Relaxed crystal structures

SbTe3 (Cmcm), relaxed in r2SCAN+D4:
{"group": "Cmcm", "cell": {"a": 4.326, "b": 26.653, "c": 4.353}, "sites": [["Sb", "4c", 0, 0.1887, 0.25], ["Te", "4c", 0, 0.9205, 0.25], ["Te", "4c", 0, 0.5616, 0.25], ["Te", "4c", 0, 0.2979, 0.25]]}

Sb4Te7 (R-3m), relaxed in r2SCAN+D4:
{"group": "R-3m", "cell": {"a": 4.186, "c": 70.995}, "sites": [["Te", "3a", 0, 0, 0], ["Sb", "6c", 0, 0, 0.362], ["Te", "6c", 0, 0, 0.7199], ["Te", "6c", 0, 0, 0.0953], ["Sb", "6c", 0, 0, 0.4541], ["Te", "6c", 0, 0, 0.8129]]}

Bi2Sb2Te7 (R-3m), relaxed in r2SCAN+D4:
{"group": "R-3m", "cell": {"a": 4.243, "c": 71.348}, "sites": [["Te", "3a", 0, 0, 0], ["Bi", "6c", 0, 0, 0.363], ["Te", "6c", 0, 0, 0.7214], ["Te", "6c", 0, 0, 0.0973], ["Sb", "6c", 0, 0, 0.4556], ["Te", "6c", 0, 0, 0.8142]]}

SbTe2 (R-3m), relaxed in r2SCAN+D4:
{"group": "R-3m", "cell": {"a": 4.114, "c": 19.987}, "sites": [["Sb", "3a", 0, 0, 0], ["Te", "6c", 0, 0, 0.2417]]}

SbTe2 (P63mc), relaxed in r2SCAN+D4:
{"group": "P6_3mc", "cell": {"a": 4.115, "c": 13.45}, "sites": [["Sb", "2b", "1/3", "2/3", 0], ["Te", "2a", 0, 0, 0.1362], ["Te", "2b", "1/3", "2/3", 0.3644]]}

Sb4Te (R-3m), relaxed in r2SCAN+D4:
{"group": "R-3m", "cell": {"a": 4.261, "c": 118.844}, "sites": [["Sb", "6c", 0, 0, 0.6732], ["Sb", "6c", 0, 0, 0.0261], ["Sb", "6c", 0, 0, 0.3724], ["Sb", "6c", 0, 0, 0.7254], ["Sb", "6c", 0, 0, 0.0719], ["Sb", "6c", 0, 0, 0.4249], ["Sb", "6c", 0, 0, 0.7715], ["Te", "6c", 0, 0, 0.124], ["Sb", "6c", 0, 0, 0.4732], ["Te", "6c", 0, 0, 0.8213]]}

Sb2Te (P-3m1), relaxed in r2SCAN+D4:
{"group": "P-3m1", "cell": {"a": 4.276, "c": 60.121}, "sites": [["Sb", "2d", "1/3", "2/3", 0.9873], ["Sb", "2c", 0, 0, 0.0514], ["Sb", "2d", "1/3", "2/3", 0.0769], ["Sb", "2d", "1/3", "2/3", 0.8844], ["Sb", "2c", 0, 0, 0.1411], ["Sb", "2d", "1/3", "2/3", 0.1802], ["Sb", "2d", "1/3", "2/3", 0.7942], ["Te", "2c", 0, 0, 0.2484], ["Sb", "2d", "1/3", "2/3", 0.2774], ["Te", "2d", "1/3", "2/3", 0.6906], ["Sb", "2c", 0, 0, 0.3436], ["Te", "2d", "1/3", "2/3", 0.3717], ["Te", "2d", "1/3", "2/3", 0.582], ["Sb", "2c", 0, 0, 0.4479], ["Te", "2d", "1/3", "2/3", 0.4773]]}

Sb25Te12 (P-3m1), relaxed in r2SCAN+D4:
{"group": "P-3m1", "cell": {"a": 4.27, "c": 74.235}, "sites": [["Sb", "1a", 0, 0, 0], ["Te", "2d", "1/3", "2/3", 0.976], ["Te", "2c", 0, 0, 0.0618], ["Sb", "2d", "1/3", "2/3", 0.0857], ["Te", "2d", "1/3", "2/3", 0.89], ["Te", "2c", 0, 0, 0.1467], ["Sb", "2d", "1/3", "2/3", 0.1695], ["Te", "2d", "1/3", "2/3", 0.8025], ["Sb", "2c", 0, 0, 0.2233], ["Te", "2d", "1/3", "2/3", 0.2469], ["Sb", "2d", "1/3", "2/3", 0.719], ["Sb", "2c", 0, 0, 0.3018], ["Sb", "2d", "1/3", "2/3", 0.3335], ["Sb", "2d", "1/3", "2/3", 0.6458], ["Sb", "2c", 0, 0, 0.3856], ["Sb", "2d", "1/3", "2/3", 0.4063], ["Sb", "2d", "1/3", "2/3", 0.5624], ["Sb", "2c", 0, 0, 0.4583], ["Sb", "2d", "1/3", "2/3", 0.4897]]}

Sb4Te (R-3m), relaxed in r2SCAN+D4:
{"group": "R-3m", "cell": {"a": 4.354, "c": 223.936}, "sites": [["Sb", "6c", 0, 0, 0.3367], ["Sb", "6c", 0, 0, 0.0135], ["Sb", "6c", 0, 0, 0.6869], ["Sb", "6c", 0, 0, 0.3636], ["Sb", "6c", 0, 0, 0.037], ["Sb", "6c", 0, 0, 0.7137], ["Sb", "6c", 0, 0, 0.3871], ["Sb", "6c", 0, 0, 0.0637], ["Sb", "6c", 0, 0, 0.7371], ["Sb", "6c", 0, 0, 0.4133], ["Sb", "6c", 0, 0, 0.0869], ["Sb", "6c", 0, 0, 0.7623], ["Sb", "6c", 0, 0, 0.4362], ["Sb", "6c", 0, 0, 0.1109], ["Te", "6c", 0, 0, 0.7854], ["Sb", "6c", 0, 0, 0.4611], ["Te", "6c", 0, 0, 0.1352], ["Te", "6c", 0, 0, 0.8116], ["Sb", "6c", 0, 0, 0.4865], ["Te", "6c", 0, 0, 0.1608]]}

Sb4Te (R-3m), relaxed in r2SCAN+D4:
{"group": "R-3m", "cell": {"a": 4.273, "c": 236.577}, "sites": [["Sb", "6c", 0, 0, 0.3383], ["Sb", "6c", 0, 0, 0.0114], ["Sb", "6c", 0, 0, 0.6879], ["Sb", "6c", 0, 0, 0.361], ["Sb", "6c", 0, 0, 0.0376], ["Sb", "6c", 0, 0, 0.7107], ["Sb", "6c", 0, 0, 0.3872], ["Sb", "6c", 0, 0, 0.0604], ["Sb", "6c", 0, 0, 0.7368], ["Sb", "6c", 0, 0, 0.41], ["Sb", "6c", 0, 0, 0.0865], ["Sb", "6c", 0, 0, 0.7597], ["Sb", "6c", 0, 0, 0.4363], ["Sb", "6c", 0, 0, 0.1096], ["Te", "6c", 0, 0, 0.7859], ["Sb", "6c", 0, 0, 0.4605], ["Te", "6c", 0, 0, 0.1346], ["Te", "6c", 0, 0, 0.8127], ["Sb", "6c", 0, 0, 0.487], ["Te", "6c", 0, 0, 0.1612]]}

Sb4Te (P-3m1), relaxed in r2SCAN+D4:
{"group": "P-3m1", "cell": {"a": 4.272, "c": 79.199}, "sites": [["Sb", "2d", "1/3", "2/3", 0.9853], ["Sb", "2c", 0, 0, 0.034], ["Sb", "2d", "1/3", "2/3", 0.0635], ["Sb", "2d", "1/3", "2/3", 0.9172], ["Sb", "2c", 0, 0, 0.1123], ["Sb", "2d", "1/3", "2/3", 0.1316], ["Sb", "2d", "1/3", "2/3", 0.839], ["Sb", "2c", 0, 0, 0.1804], ["Sb", "2d", "1/3", "2/3", 0.2097], ["Sb", "2d", "1/3", "2/3", 0.7709], ["Sb", "2c", 0, 0, 0.2584], ["Sb", "2d", "1/3", "2/3", 0.278], ["Sb", "2d", "1/3", "2/3", 0.6923], ["Sb", "2c", 0, 0, 0.3275], ["Te", "2d", "1/3", "2/3", 0.3566], ["Sb", "2d", "1/3", "2/3", 0.6199], ["Te", "2c", 0, 0, 0.4023], ["Te", "2d", "1/3", "2/3", 0.5619], ["Sb", "2c", 0, 0, 0.4608], ["Te", "2d", "1/3", "2/3", 0.4833]]}

Sb9Te (P-3m1), relaxed in r2SCAN+D4:
{"group": "P-3m1", "cell": {"a": 4.299, "c": 77.598}, "sites": [["Sb", "2d", "1/3", "2/3", 0.9902], ["Sb", "2c", 0, 0, 0.0396], ["Sb", "2d", "1/3", "2/3", 0.0592], ["Sb", "2d", "1/3", "2/3", 0.911], ["Sb", "2c", 0, 0, 0.1085], ["Sb", "2d", "1/3", "2/3", 0.1383], ["Sb", "2d", "1/3", "2/3", 0.8421], ["Sb", "2c", 0, 0, 0.1877], ["Sb", "2d", "1/3", "2/3", 0.2073], ["Sb", "2d", "1/3", "2/3", 0.7629], ["Sb", "2c", 0, 0, 0.2567], ["Sb", "2d", "1/3", "2/3", 0.2863], ["Sb", "2d", "1/3", "2/3", 0.694], ["Sb", "2c", 0, 0, 0.3357], ["Sb", "2d", "1/3", "2/3", 0.3555], ["Sb", "2d", "1/3", "2/3", 0.6143], ["Sb", "2c", 0, 0, 0.4056], ["Te", "2d", "1/3", "2/3", 0.4362], ["Sb", "2c", 0, 0, 0.4602], ["Te", "2d", "1/3", "2/3", 0.5175]]}

Sb4Te (P3m1), relaxed in r2SCAN+rVV10:
{"group": "P3m1", "cell": {"a": 4.275, "c": 78.581}, "sites": [["Sb", "1a", 0, 0, 0.0148], ["Sb", "1b", "1/3", "2/3", 0.0343], ["Sb", "1c", "2/3", "1/3", 0.0636], ["Sb", "1a", 0, 0, 0.0832], ["Sb", "1b", "1/3", "2/3", 0.1125], ["Sb", "1c", "2/3", "1/3", 0.132], ["Sb", "1a", 0, 0, 0.1613], ["Sb", "1b", "1/3", "2/3", 0.1809], ["Sb", "1c", "2/3", "1/3", 0.21], ["Sb", "1a", 0, 0, 0.2297], ["Sb", "1b", "1/3", "2/3", 0.2588], ["Sb", "1c", "2/3", "1/3", 0.2787], ["Sb", "1a", 0, 0, 0.308], ["Sb", "1b", "1/3", "2/3", 0.3281], ["Te", "1c", "2/3", "1/3", 0.3568], ["Sb", "1a", 0, 0, 0.3807], ["Te", "1b", "1/3", "2/3", 0.4031], ["Te", "1c", "2/3", "1/3", 0.4368], ["Sb", "1a", 0, 0, 0.4596], ["Te", "1b", "1/3", "2/3", 0.4822], ["Te", "1c", "2/3", "1/3", 0.5172], ["Sb", "1b", "1/3", "2/3", 0.54], ["Te", "1a", 0, 0, 0.5627], ["Te", "1c", "2/3", "1/3", 0.5961], ["Sb", "1b", "1/3", "2/3", 0.6182], ["Te", "1a", 0, 0, 0.6423], ["Sb", "1b", "1/3", "2/3", 0.6722], ["Sb", "1c", "2/3", "1/3", 0.6921], ["Sb", "1a", 0, 0, 0.7217], ["Sb", "1b", "1/3", "2/3", 0.7414], ["Sb", "1c", "2/3", "1/3", 0.7706], ["Sb", "1a", 0, 0, 0.7902], ["Sb", "1b", "1/3", "2/3", 0.8194], ["Sb", "1c", "2/3", "1/3", 0.839], ["Sb", "1a", 0, 0, 0.8682], ["Sb", "1b", "1/3", "2/3", 0.8878], ["Sb", "1c", "2/3", "1/3", 0.9171], ["Sb", "1a", 0, 0, 0.9366], ["Sb", "1b", "1/3", "2/3", 0.9659], ["Sb", "1c", "2/3", "1/3", 0.9854]]}

Sb9Te (R-3m), relaxed in r2SCAN+rVV10:
{"group": "R-3m", "cell": {"a": 4.287, "c": 233.761}, "sites": [["Sb", "6c", 0, 0, 0.6699], ["Sb", "6c", 0, 0, 0.0131], ["Sb", "6c", 0, 0, 0.3529], ["Sb", "6c", 0, 0, 0.6961], ["Sb", "6c", 0, 0, 0.036], ["Sb", "6c", 0, 0, 0.3791], ["Sb", "6c", 0, 0, 0.719], ["Sb", "6c", 0, 0, 0.0621], ["Sb", "6c", 0, 0, 0.402], ["Sb", "6c", 0, 0, 0.7451], ["Sb", "6c", 0, 0, 0.085], ["Sb", "6c", 0, 0, 0.4281], ["Sb", "6c", 0, 0, 0.768], ["Sb", "6c", 0, 0, 0.1112], ["Sb", "6c", 0, 0, 0.4511], ["Sb", "6c", 0, 0, 0.7942], ["Sb", "6c", 0, 0, 0.1343], ["Te", "6c", 0, 0, 0.8121], ["Sb", "6c", 0, 0, 0.4865], ["Te", "6c", 0, 0, 0.1607]]}

Sb9Te (R-3m), relaxed in r2SCAN+D4:
{"group": "R-3m", "cell": {"a": 4.288, "c": 235.037}, "sites": [["Sb", "6c", 0, 0, 0.6699], ["Sb", "6c", 0, 0, 0.0131], ["Sb", "6c", 0, 0, 0.3529], ["Sb", "6c", 0, 0, 0.6961], ["Sb", "6c", 0, 0, 0.0359], ["Sb", "6c", 0, 0, 0.3791], ["Sb", "6c", 0, 0, 0.7189], ["Sb", "6c", 0, 0, 0.0621], ["Sb", "6c", 0, 0, 0.4019], ["Sb", "6c", 0, 0, 0.7451], ["Sb", "6c", 0, 0, 0.085], ["Sb", "6c", 0, 0, 0.4281], ["Sb", "6c", 0, 0, 0.7679], ["Sb", "6c", 0, 0, 0.1111], ["Sb", "6c", 0, 0, 0.451], ["Sb", "6c", 0, 0, 0.7942], ["Sb", "6c", 0, 0, 0.1342], ["Te", "6c", 0, 0, 0.8121], ["Sb", "6c", 0, 0, 0.4865], ["Te", "6c", 0, 0, 0.1606]]}

Sb9Te (P-3m1), relaxed in r2SCAN+D4:
{"group": "P-3m1", "cell": {"a": 4.323, "c": 115.587}, "sites": [["Sb", "2d", "1/3", "2/3", 0.9935], ["Sb", "2c", 0, 0, 0.0264], ["Sb", "2d", "1/3", "2/3", 0.0395], ["Sb", "2d", "1/3", "2/3", 0.9406], ["Sb", "2c", 0, 0, 0.0724], ["Sb", "2d", "1/3", "2/3", 0.0923], ["Sb", "2d", "1/3", "2/3", 0.8946], ["Sb", "2c", 0, 0, 0.1253], ["Sb", "2d", "1/3", "2/3", 0.1383], ["Sb", "2d", "1/3", "2/3", 0.8417], ["Sb", "2c", 0, 0, 0.1713], ["Sb", "2d", "1/3", "2/3", 0.1914], ["Sb", "2d", "1/3", "2/3", 0.7955], ["Te", "2c", 0, 0, 0.2268], ["Sb", "2d", "1/3", "2/3", 0.2413], ["Te", "2d", "1/3", "2/3", 0.7418], ["Sb", "2c", 0, 0, 0.2751], ["Te", "2d", "1/3", "2/3", 0.2897], ["Sb", "2d", "1/3", "2/3", 0.688], ["Sb", "2c", 0, 0, 0.325], ["Sb", "2d", "1/3", "2/3", 0.3452], ["Sb", "2d", "1/3", "2/3", 0.6418], ["Sb", "2c", 0, 0, 0.3781], ["Sb", "2d", "1/3", "2/3", 0.3912], ["Sb", "2d", "1/3", "2/3", 0.5889], ["Sb", "2c", 0, 0, 0.4241], ["Sb", "2d", "1/3", "2/3", 0.444], ["Sb", "2d", "1/3", "2/3", 0.5429], ["Sb", "2c", 0, 0, 0.477], ["Sb", "2d", "1/3", "2/3", 0.49]]}
